Relaxed structures from a DFT study of MeOH adsorbed on bare AlN(10-10)

They can include metastable forms and reference structures, such as a clean host or a free molecule. Learned potentials proposed many of the starting structures, and made any amorphous part.

A slab (Al48CH4N48O), relaxed in r2SCAN+rVV10 with the first 48 atoms held:
102
Lattice="10.556 0 0 -4.6852 8.7729 0 0 0 26" pbc="T T F"
N 8.3 0.931 5.001
N 0.482 2.393 5
N 3.22 3.856 5
N 5.958 5.318 5
N -1.861 6.78 5
N 0.877 8.242 5
Al 1.306 0.851 5.201
Al 4.044 2.313 5.201
Al 6.782 3.775 5.202
Al -1.037 5.237 5.201
Al 1.701 6.699 5.201
Al 4.439 8.161 5.201
Al 6.656 0.716 5.763
N 3.024 0.928 5.84
Al -1.162 2.178 5.763
N 5.762 2.39 5.841
Al 1.576 3.64 5.763
N -2.057 3.853 5.841
Al 4.313 5.102 5.763
N 0.681 5.315 5.84
Al -3.505 6.564 5.763
N 3.419 6.777 5.84
Al -0.767 8.026 5.763
N -4.399 8.239 5.84
N 6.92 0.221 7.64
N -0.898 1.683 7.64
N 1.84 3.146 7.64
N 4.577 4.608 7.64
N -3.241 6.07 7.64
N -0.503 7.532 7.64
Al -0.009 0.019 7.68
Al 2.728 1.482 7.68
Al 5.466 2.944 7.681
Al -2.352 4.406 7.681
Al 0.386 5.868 7.68
Al 3.123 7.33 7.68
Al 5.277 0.003 8.512
N 1.644 0.218 8.535
Al 8.015 1.465 8.512
N 4.381 1.681 8.535
Al 0.197 2.927 8.512
N 7.119 3.143 8.536
Al 2.934 4.389 8.512
N -0.699 4.605 8.535
Al 5.673 5.851 8.512
N 2.038 6.067 8.535
Al -2.146 7.314 8.512
N 4.777 7.529 8.535
Al 1.37 0.732 10.347
N 8.284 0.949 10.325
Al 4.106 2.194 10.347
N 0.471 2.41 10.32
Al 6.844 3.656 10.347
N 3.21 3.873 10.321
Al -0.975 5.125 10.348
N 5.951 5.336 10.321
Al 1.761 6.585 10.344
N -1.867 6.803 10.325
Al 4.499 8.048 10.345
N 0.868 8.259 10.318
Al 6.626 0.743 11.19
N 3.01 0.953 11.217
Al 9.374 2.212 11.169
N 5.749 2.415 11.217
Al 1.555 3.674 11.17
N -2.069 3.877 11.223
Al 4.297 5.137 11.169
N 0.67 5.339 11.221
Al -3.52 6.6 11.173
N 3.406 6.799 11.217
Al -0.775 8.065 11.192
N 6.142 8.262 11.222
N 6.92 0.197 13.016
N -0.886 1.662 13.01
N 1.847 3.123 13.006
N 4.593 4.59 13.007
N -3.229 6.05 13.016
N -0.485 7.519 13.015
Al 2.755 1.451 13.09
Al 5.475 2.903 13.089
Al 8.219 4.374 13.101
Al 0.399 5.845 13.095
Al 3.137 7.304 13.084
Al -4.676 8.762 13.098
Al 7.946 1.581 13.626
Al 0.131 3.05 13.641
Al 2.875 4.502 13.634
Al 5.607 5.976 13.642
Al -2.2 7.437 13.643
Al 5.226 0.094 13.791
N 1.654 0.204 13.864
N 4.381 1.679 13.866
N 7.124 3.122 13.867
N -0.691 4.591 13.868
N 2.053 6.046 13.869
N 4.779 7.517 13.871
O 0.685 8.613 15.672
H 5.064 0.713 15.975
H 2.05 7.138 15.969
C 1.739 8.041 16.492
H 2.571 8.743 16.57
H 1.331 7.816 17.475

A slab (Al48CH4N48O), relaxed in r2SCAN+rVV10 with the first 48 atoms held:
102
Lattice="10.556 0 0 -4.6852 8.7729 0 0 0 26" pbc="T T F"
N 8.3 0.931 5.001
N 0.482 2.393 5
N 3.22 3.856 5
N 5.958 5.318 5
N -1.861 6.78 5
N 0.877 8.242 5
Al 1.306 0.851 5.201
Al 4.044 2.313 5.201
Al 6.782 3.775 5.202
Al -1.037 5.237 5.201
Al 1.701 6.699 5.201
Al 4.439 8.161 5.201
Al 6.656 0.716 5.763
N 3.024 0.928 5.84
Al -1.162 2.178 5.763
N 5.762 2.39 5.841
Al 1.576 3.64 5.763
N -2.057 3.853 5.841
Al 4.313 5.102 5.763
N 0.681 5.315 5.84
Al -3.505 6.564 5.763
N 3.419 6.777 5.84
Al -0.767 8.026 5.763
N -4.399 8.239 5.84
N 6.92 0.221 7.64
N -0.898 1.683 7.64
N 1.84 3.146 7.64
N 4.577 4.608 7.64
N -3.241 6.07 7.64
N -0.503 7.532 7.64
Al -0.009 0.019 7.68
Al 2.728 1.482 7.68
Al 5.466 2.944 7.681
Al -2.352 4.406 7.681
Al 0.386 5.868 7.68
Al 3.123 7.33 7.68
Al 5.277 0.003 8.512
N 1.644 0.218 8.535
Al 8.015 1.465 8.512
N 4.381 1.681 8.535
Al 0.197 2.927 8.512
N 7.119 3.143 8.536
Al 2.934 4.389 8.512
N -0.699 4.605 8.535
Al 5.673 5.851 8.512
N 2.038 6.067 8.535
Al -2.146 7.314 8.512
N 4.777 7.529 8.535
Al 1.37 0.732 10.346
N 8.285 0.949 10.325
Al 4.107 2.195 10.347
N 0.47 2.409 10.321
Al 6.844 3.656 10.347
N 3.21 3.873 10.321
Al -0.976 5.124 10.346
N 5.95 5.335 10.32
Al 1.763 6.586 10.344
N -1.867 6.803 10.325
Al 4.498 8.048 10.347
N 0.868 8.259 10.318
Al 6.628 0.744 11.192
N 3.01 0.953 11.217
Al 9.372 2.21 11.173
N 5.749 2.415 11.217
Al 1.556 3.673 11.169
N -2.067 3.877 11.222
Al 4.296 5.138 11.17
N 0.67 5.338 11.217
Al -3.522 6.6 11.17
N 3.405 6.8 11.22
Al -0.773 8.067 11.19
N -4.413 8.263 11.222
N 6.92 0.199 13.015
N -0.888 1.662 13.016
N 1.846 3.123 13.007
N 4.592 4.589 13.006
N -3.23 6.048 13.01
N -0.482 7.518 13.016
Al 2.757 1.451 13.089
Al 5.477 2.905 13.09
Al 8.219 4.373 13.098
Al 0.4 5.842 13.084
Al 3.135 7.306 13.095
Al -4.677 8.763 13.101
Al 7.943 1.578 13.643
Al 0.129 3.051 13.642
Al 2.875 4.502 13.634
Al 5.607 5.974 13.641
Al -2.203 7.435 13.626
Al 5.23 0.097 13.79
N 1.658 0.203 13.867
N 4.382 1.68 13.866
N 7.125 3.126 13.864
N -0.69 4.596 13.871
N 2.048 6.043 13.869
N 4.783 7.515 13.868
O 0.675 8.61 15.672
H 4.804 0.578 15.971
H 1.131 6.653 15.968
C 0.556 7.416 16.49
H -0.491 7.121 16.567
H 0.97 7.626 17.474

A slab (Al48CH4N48O), relaxed in r2SCAN+rVV10 with the first 48 atoms held:
102
Lattice="10.556 0 0 -4.6852 8.7729 0 0 0 26" pbc="T T F"
N 8.3 0.931 5.001
N 0.482 2.393 5
N 3.22 3.856 5
N 5.958 5.318 5
N -1.861 6.78 5
N 0.877 8.242 5
Al 1.306 0.851 5.201
Al 4.044 2.313 5.201
Al 6.782 3.775 5.202
Al -1.037 5.237 5.201
Al 1.701 6.699 5.201
Al 4.439 8.161 5.201
Al 6.656 0.716 5.763
N 3.024 0.928 5.84
Al -1.162 2.178 5.763
N 5.762 2.39 5.841
Al 1.576 3.64 5.763
N -2.057 3.853 5.841
Al 4.313 5.102 5.763
N 0.681 5.315 5.84
Al -3.505 6.564 5.763
N 3.419 6.777 5.84
Al -0.767 8.026 5.763
N -4.399 8.239 5.84
N 6.92 0.221 7.64
N -0.898 1.683 7.64
N 1.84 3.146 7.64
N 4.577 4.608 7.64
N -3.241 6.07 7.64
N -0.503 7.532 7.64
Al -0.009 0.019 7.68
Al 2.728 1.482 7.68
Al 5.466 2.944 7.681
Al -2.352 4.406 7.681
Al 0.386 5.868 7.68
Al 3.123 7.33 7.68
Al 5.277 0.003 8.512
N 1.644 0.218 8.535
Al 8.015 1.465 8.512
N 4.381 1.681 8.535
Al 0.197 2.927 8.512
N 7.119 3.143 8.536
Al 2.934 4.389 8.512
N -0.699 4.605 8.535
Al 5.673 5.851 8.512
N 2.038 6.067 8.535
Al -2.146 7.314 8.512
N 4.777 7.529 8.535
Al 1.369 0.732 10.346
N 8.285 0.949 10.325
Al 4.107 2.195 10.347
N 0.47 2.409 10.321
Al 6.844 3.656 10.348
N 3.21 3.873 10.321
Al -0.976 5.124 10.346
N 5.95 5.335 10.32
Al 1.763 6.586 10.344
N -1.867 6.803 10.325
Al 4.498 8.047 10.347
N 0.868 8.259 10.318
Al 6.628 0.744 11.192
N 3.01 0.953 11.217
Al 9.372 2.21 11.173
N 5.749 2.415 11.217
Al 1.556 3.672 11.169
N -2.067 3.877 11.222
Al 4.296 5.138 11.17
N 0.67 5.337 11.217
Al -3.522 6.6 11.17
N 3.405 6.8 11.22
Al -0.774 8.067 11.19
N -4.413 8.263 11.222
N 6.92 0.199 13.016
N -0.888 1.662 13.016
N 1.846 3.123 13.007
N 4.592 4.589 13.006
N -3.23 6.048 13.01
N -0.483 7.518 13.015
Al 2.757 1.451 13.089
Al 5.477 2.904 13.09
Al 8.219 4.373 13.098
Al 0.4 5.842 13.084
Al 3.135 7.306 13.095
Al -4.677 8.762 13.101
Al 7.943 1.579 13.644
Al 0.13 3.051 13.642
Al 2.874 4.502 13.634
Al 5.607 5.974 13.641
Al -2.203 7.435 13.626
Al 5.23 0.096 13.791
N 1.658 0.203 13.867
N 4.383 1.679 13.865
N 7.125 3.126 13.864
N -0.69 4.595 13.871
N 2.048 6.044 13.869
N 4.783 7.514 13.868
O 0.666 8.603 15.671
H 4.795 0.569 15.973
H 1.131 6.647 15.969
C 0.549 7.408 16.488
H -0.497 7.105 16.556
H 0.954 7.62 17.475

A slab (Al48CH4N48O), relaxed in r2SCAN+rVV10 with the first 48 atoms held:
102
Lattice="10.556 0 0 -4.6852 8.7729 0 0 0 26" pbc="T T F"
N 8.3 0.931 5.001
N 0.482 2.393 5
N 3.22 3.856 5
N 5.958 5.318 5
N -1.861 6.78 5
N 0.877 8.242 5
Al 1.306 0.851 5.201
Al 4.044 2.313 5.201
Al 6.782 3.775 5.202
Al -1.037 5.237 5.201
Al 1.701 6.699 5.201
Al 4.439 8.161 5.201
Al 6.656 0.716 5.763
N 3.024 0.928 5.84
Al -1.162 2.178 5.763
N 5.762 2.39 5.841
Al 1.576 3.64 5.763
N -2.057 3.853 5.841
Al 4.313 5.102 5.763
N 0.681 5.315 5.84
Al -3.505 6.564 5.763
N 3.419 6.777 5.84
Al -0.767 8.026 5.763
N -4.399 8.239 5.84
N 6.92 0.221 7.64
N -0.898 1.683 7.64
N 1.84 3.146 7.64
N 4.577 4.608 7.64
N -3.241 6.07 7.64
N -0.503 7.532 7.64
Al -0.009 0.019 7.68
Al 2.728 1.482 7.68
Al 5.466 2.944 7.681
Al -2.352 4.406 7.681
Al 0.386 5.868 7.68
Al 3.123 7.33 7.68
Al 5.277 0.003 8.512
N 1.644 0.218 8.535
Al 8.015 1.465 8.512
N 4.381 1.681 8.535
Al 0.197 2.927 8.512
N 7.119 3.143 8.536
Al 2.934 4.389 8.512
N -0.699 4.605 8.535
Al 5.673 5.851 8.512
N 2.038 6.067 8.535
Al -2.146 7.314 8.512
N 4.777 7.529 8.535
Al 1.374 0.734 10.346
N 8.292 0.95 10.321
Al 4.106 2.203 10.345
N 0.481 2.418 10.323
Al 6.837 3.671 10.336
N 3.219 3.88 10.322
Al -0.979 5.123 10.346
N 5.947 5.337 10.316
Al 1.759 6.578 10.344
N -1.885 6.792 10.33
Al 4.504 8.041 10.344
N 0.858 8.257 10.321
Al 6.636 0.74 11.16
N 3.018 0.957 11.221
Al -1.17 2.21 11.163
N 5.766 2.415 11.227
Al 1.573 3.681 11.184
N 8.475 3.865 11.232
Al 4.305 5.151 11.203
N 0.661 5.335 11.22
Al 7.01 6.591 11.212
N 3.398 6.805 11.2
Al -0.797 8.054 11.18
N -4.409 8.268 11.207
N 6.915 0.19 12.992
N -0.868 1.672 12.995
Al 5.427 2.928 13.05
N 1.87 3.132 13.028
N 4.599 4.609 12.999
N 7.299 6.042 13.036
N -0.503 7.501 13.021
Al 2.748 1.45 13.102
Al -2.31 4.423 13.058
Al 0.409 5.834 13.1
Al 3.151 7.279 13.071
Al 5.885 8.741 13.077
Al 5.206 0.109 13.645
Al 8.02 1.457 13.648
Al 0.154 3.046 13.649
Al 2.905 4.515 13.695
Al -2.227 7.418 13.669
N 4.759 7.558 13.837
N 1.654 0.204 13.852
N 4.405 1.664 13.866
N 7.161 3.065 13.885
N -0.691 4.577 13.866
Al 5.611 5.955 13.94
N 2.048 6.053 13.852
H 6.953 3.442 14.816
O 5.875 5.188 15.504
H 4.05 4.197 15.77
C 4.751 4.915 16.279
H 4.168 5.813 16.518
H 5.028 4.411 17.211
